Relaxed structures: Im-3m Na(100) on Fm-3m ThN(100)

4 cells of Na(100) on 5 of ThN(100), with [010] along [01-3]; the film is strained by −2.5% and −2.5% in the plane and +4.1% along its normal. The learned potential PET-MAD placed the film on the substrate, for up to three pairs of terminations. DFT then relaxed up to 6 Å on each side of the interface, with the rest of the substrate held and the rest of the film rigid, and the same atoms of each slab alone.

The interface (N25Na24Th25), relaxed in r2SCAN+rVV10:
74
Lattice="3.649 7.298 0 -7.298 3.649 0 0 0 38.4" pbc="T T F"
N -1.819 1.828 7.328
Th -3.647 3.646 7.26
Th 0.002 3.646 7.26
N -5.468 5.477 7.328
N -1.819 5.477 7.328
N 1.83 5.477 7.328
Th -3.646 7.295 7.26
Th 0.003 7.295 7.26
N -1.819 9.126 7.328
Th -3.647 10.944 7.26
N -7.295 3.65 9.638
N -3.646 3.65 9.638
N 0.003 3.65 9.638
N -3.646 7.298 9.638
N 0.003 7.298 9.638
Th -1.822 1.822 9.779
Th -5.471 5.471 9.779
Th -1.822 5.471 9.779
Th 1.827 5.471 9.779
Th -1.822 9.12 9.779
Th 0 0 12.283
N -1.825 1.825 12.283
Th -3.649 3.649 12.283
Th 0 3.649 12.283
N -5.473 5.473 12.283
N -1.825 5.474 12.283
N 1.825 5.473 12.283
Th -3.649 7.298 12.283
Th 0 7.298 12.283
N -1.824 9.123 12.283
Th -1.825 1.828 14.844
Th -5.473 5.471 14.844
Th -1.828 5.473 14.844
Th 1.824 5.474 14.817
Th -1.822 9.123 14.844
N -3.649 3.649 14.882
N 0.004 3.652 14.889
N -3.652 7.302 14.89
N 0.003 7.294 14.889
N 3.644 7.295 14.889
N 1.824 5.474 17.325
Th -3.649 3.65 17.376
Th 0.017 3.646 17.374
Th -3.646 7.316 17.375
Th -0.004 7.281 17.374
Th 3.631 7.302 17.374
N -1.839 1.797 17.462
N -5.46 5.502 17.463
N -1.797 5.46 17.462
N -1.853 9.137 17.463
Na -1.971 1.673 20.022
Na -1.671 5.326 20.023
Na -5.329 5.631 20.025
Na -1.98 9.268 20.024
Na 1.816 5.473 21.371
Na -3.657 3.642 22.44
Na -0.005 1.805 22.552
Na -1.849 7.293 22.551
Na -0.811 4.581 24.558
Na -4.604 6.486 24.568
Na 0.927 8.09 24.56
Na -2.857 9.996 24.57
Na -0.013 1.815 26.866
Na -3.662 3.639 26.866
Na 1.812 5.464 26.866
Na -1.837 7.288 26.866
Na -0.923 4.55 29.017
Na -4.572 6.375 29.017
Na 0.902 8.199 29.017
Na -2.747 10.024 29.017
Na -0.004 1.815 31.271
Na -3.652 3.64 31.271
Na 1.821 5.464 31.271
Na -1.828 7.289 31.271

The strained slab of Im-3m Na(100) alone (Na24), relaxed in r2SCAN+rVV10:
24
Lattice="3.649 7.298 0 -7.298 3.649 0 0 0 24" pbc="T T F"
Na -0.924 4.554 6.486
Na -4.573 6.378 6.486
Na 0.901 8.203 6.486
Na -2.748 10.027 6.486
Na -0.014 1.817 8.662
Na -3.663 3.642 8.662
Na 1.811 5.466 8.662
Na -1.838 7.29 8.662
Na -0.929 4.554 10.868
Na -4.578 6.378 10.868
Na 0.896 8.203 10.868
Na -2.753 10.027 10.868
Na -0.019 1.817 13.072
Na -3.668 3.642 13.072
Na 1.806 5.466 13.072
Na -1.843 7.291 13.072
Na -0.929 4.553 15.224
Na -4.578 6.377 15.224
Na 0.896 8.202 15.224
Na -2.753 10.026 15.224
Na -0.01 1.818 17.478
Na -3.659 3.642 17.478
Na 1.815 5.467 17.478
Na -1.834 7.291 17.478
